Relaxed crystal structures

Ca2LaMn2O7 (I4mm), relaxed in r2SCAN+U:
{"group": "I4mm", "cell": {"a": 3.824, "c": 19.594}, "sites": [["Ca", "2a", 0, 0, 0.5], ["Ca", "2a", 0, 0, 0.329], ["La", "2a", 0, 0, 0.6918], ["Mn", "2a", 0, 0, 0.1018], ["Mn", "2a", 0, 0, 0.9083], ["O", "2a", 0, 0, 1.0063], ["O", "2a", 0, 0, 0.2075], ["O", "2a", 0, 0, 0.8088], ["O", "4b", 0, 0.5, 0.1064], ["O", "4b", 0, 0.5, 0.9088]]}

Ca2Mn2ScO7 (P1), relaxed in r2SCAN+U:
{"group": "P1", "cell": {"a": 3.044, "b": 5.287, "c": 8.966, "alpha": 105.22, "beta": 90.82, "gamma": 70.85}, "sites": [["Ca", "1a", 0.677, 0.646, 0], ["Ca", "1a", 0.2638, 0.3948, 0.5974], ["Sc", "1a", 0.0635, 0.7922, 0.3729], ["Mn", "1a", 0.8573, 0.251, 0.2107], ["Mn", "1a", 0.9652, 0.023, 0.7995], ["O", "1a", -0.0148, -0.0059, 0.009], ["O", "1a", 0.2759, 0.4883, 0.1614], ["O", "1a", 0.4277, 0.012, 0.2923], ["O", "1a", 0.7115, 0.5233, 0.4158], ["O", "1a", 0.9503, 0.0457, 0.5931], ["O", "1a", 0.6068, 0.7569, 0.7575], ["O", "1a", 0.3262, 0.2832, 0.8382]]}

Ca3YMn3O9 (P1), relaxed in r2SCAN+U:
{"group": "P1", "cell": {"a": 5.398, "b": 5.403, "c": 8.236, "alpha": 105.56, "beta": 93.53, "gamma": 117.87}, "sites": [["Ca", "1a", 0, 0, 0], ["Ca", "1a", 0.156, 0.3825, 0.5384], ["Ca", "1a", 0.5362, 0.1676, 0.7398], ["Y", "1a", 0.7697, 0.5337, 0.2508], ["Mn", "1a", 0.3037, 0.6043, 0.9278], ["Mn", "1a", 0.4506, 0.9608, 0.329], ["Mn", "1a", 0.8435, 0.7651, 0.6286], ["O", "1a", 0.1347, 0.7148, 0.12], ["O", "1a", 0.1496, 0.7635, 0.7816], ["O", "1a", 0.1636, 0.9233, 0.4627], ["O", "1a", 0.4422, 0.4025, 0.0335], ["O", "1a", 0.5585, 0.6216, 0.7794], ["O", "1a", 0.561, 0.727, 0.4454], ["O", "1a", 0.7192, 0.3591, 0.494], ["O", "1a", 0.7361, 0.0785, 0.1927], ["O", "1a", 0.9673, 0.1653, 0.7599]]}

Ca4Mn2RuO9 (P1), relaxed in r2SCAN+U:
{"group": "P1", "cell": {"a": 5.459, "b": 6.669, "c": 7.765, "alpha": 53.73, "beta": 90.46, "gamma": 114.83}, "sites": [["Ca", "1a", 0.636, 0.272, 0.364], ["Ca", "1a", 0.6553, 0.3608, 0.8108], ["Ca", "1a", 0.274, 0.6124, 0.9309], ["Ca", "1a", 0.3207, 0.6843, 0.4066], ["Mn", "1a", -0.0406, -0.0322, 0.0284], ["Mn", "1a", -0.0193, -0.0161, 0.3517], ["Ru", "1a", -0.0401, -0.0098, 0.6741], ["O", "1a", 0.857, 0.6532, 0.382], ["O", "1a", 0.3063, 0.1781, 0.1214], ["O", "1a", 0.7931, 0.114, 0.1397], ["O", "1a", 0.8745, 0.6657, 0.9865], ["O", "1a", 0.6936, 0.0471, 0.7829], ["O", "1a", 0.2589, 0.2377, 0.7108], ["O", "1a", 0.1158, 0.3345, 0.3315], ["O", "1a", 0.158, 0.8403, 0.5857], ["O", "1a", 0.6409, 0.7915, 0.5963]]}

Ca4Mn4ScO11 (P1), relaxed in r2SCAN+U:
{"group": "P1", "cell": {"a": 3.164, "b": 5.517, "c": 14.306, "alpha": 80.53, "beta": 90.05, "gamma": 71.91}, "sites": [["Ca", "1a", 0.671, 0.657, 0], ["Ca", "1a", 0.1805, 0.5156, 0.227], ["Ca", "1a", 0.792, 0.3143, 0.4312], ["Ca", "1a", 0.3681, 0.1762, 0.6715], ["Sc", "1a", 0.0837, 0.734, 0.5379], ["Mn", "1a", 0.9316, 0.0949, 0.1309], ["Mn", "1a", 0.494, 0.9106, 0.3297], ["Mn", "1a", 0.172, 0.6574, 0.7878], ["Mn", "1a", 0.9244, 0.1867, 0.8856], ["O", "1a", -0.0043, -0.0231, 0.0078], ["O", "1a", 0.3788, 0.3558, 0.0974], ["O", "1a", 0.5011, 0.8334, 0.1815], ["O", "1a", 0.8589, 0.1911, 0.2742], ["O", "1a", 0.1313, 0.6282, 0.3824], ["O", "1a", 0.4535, -0.0045, 0.4788], ["O", "1a", 0.724, 0.4677, 0.5672], ["O", "1a", 0.031, 0.8623, 0.6642], ["O", "1a", 0.8449, 0.4104, 0.7645], ["O", "1a", 0.3949, 0.9166, 0.8358], ["O", "1a", 0.3304, 0.4342, 0.9077]]}

Ca4Mn2RuO9 (R3), relaxed in r2SCAN+U:
{"group": "R3", "cell": {"a": 5.513, "c": 22.673}, "sites": [["Ca", "3a", 0, 0, 0.087], ["Ca", "3a", 0, 0, 0.9033], ["Ca", "3a", 0, 0, 0.5104], ["Ca", "3a", 0, 0, 0.3382], ["Mn", "3a", 0, 0, 0.6507], ["Ru", "3a", 0, 0, 0.2111], ["Mn", "3a", 0, 0, 0.7723], ["O", "9b", 0.2879, 0.2475, 0.7238], ["O", "9b", 0.0719, 0.3208, 0.8267], ["O", "9b", 0.2529, 0.3283, 0.2602]]}

Ca3LaMn3O9 (P1), relaxed in r2SCAN+U:
{"group": "P1", "cell": {"a": 5.475, "b": 6.801, "c": 7.885, "alpha": 53.23, "beta": 90.53, "gamma": 114.17}, "sites": [["Ca", "1a", 0.636, 0.272, 0.364], ["Ca", "1a", 0.6354, 0.362, 0.8488], ["Ca", "1a", 0.2769, 0.6064, 0.9704], ["La", "1a", 0.334, 0.7042, 0.3953], ["Mn", "1a", 0.9191, 0.962, 0.0693], ["Mn", "1a", 0.9877, 0.9816, 0.4036], ["Mn", "1a", 1.0008, 0.9952, 0.7202], ["O", "1a", 0.8271, 0.6486, 0.4309], ["O", "1a", 0.3097, 0.1688, 0.1735], ["O", "1a", 0.8174, 0.1451, 0.1941], ["O", "1a", 0.8979, 0.6853, 1.0171], ["O", "1a", 0.533, -0.0867, 1.0181], ["O", "1a", 0.2112, 0.2634, 0.7547], ["O", "1a", 0.1327, 0.3005, 0.3983], ["O", "1a", 0.169, 0.83, 0.6209], ["O", "1a", 0.6741, 0.8172, 0.6477]]}

CaMn4Au3O12 (Im-3), relaxed in r2SCAN+U:
{"group": "Im-3", "cell": {"a": 7.529}, "sites": [["Ca", "2a", 0, 0, 0], ["Mn", "8c", 0.25, 0.25, 0.25], ["Au", "6b", 0, 0.5, 0.5], ["O", "24g", 0, 0.1761, 0.2987]]}
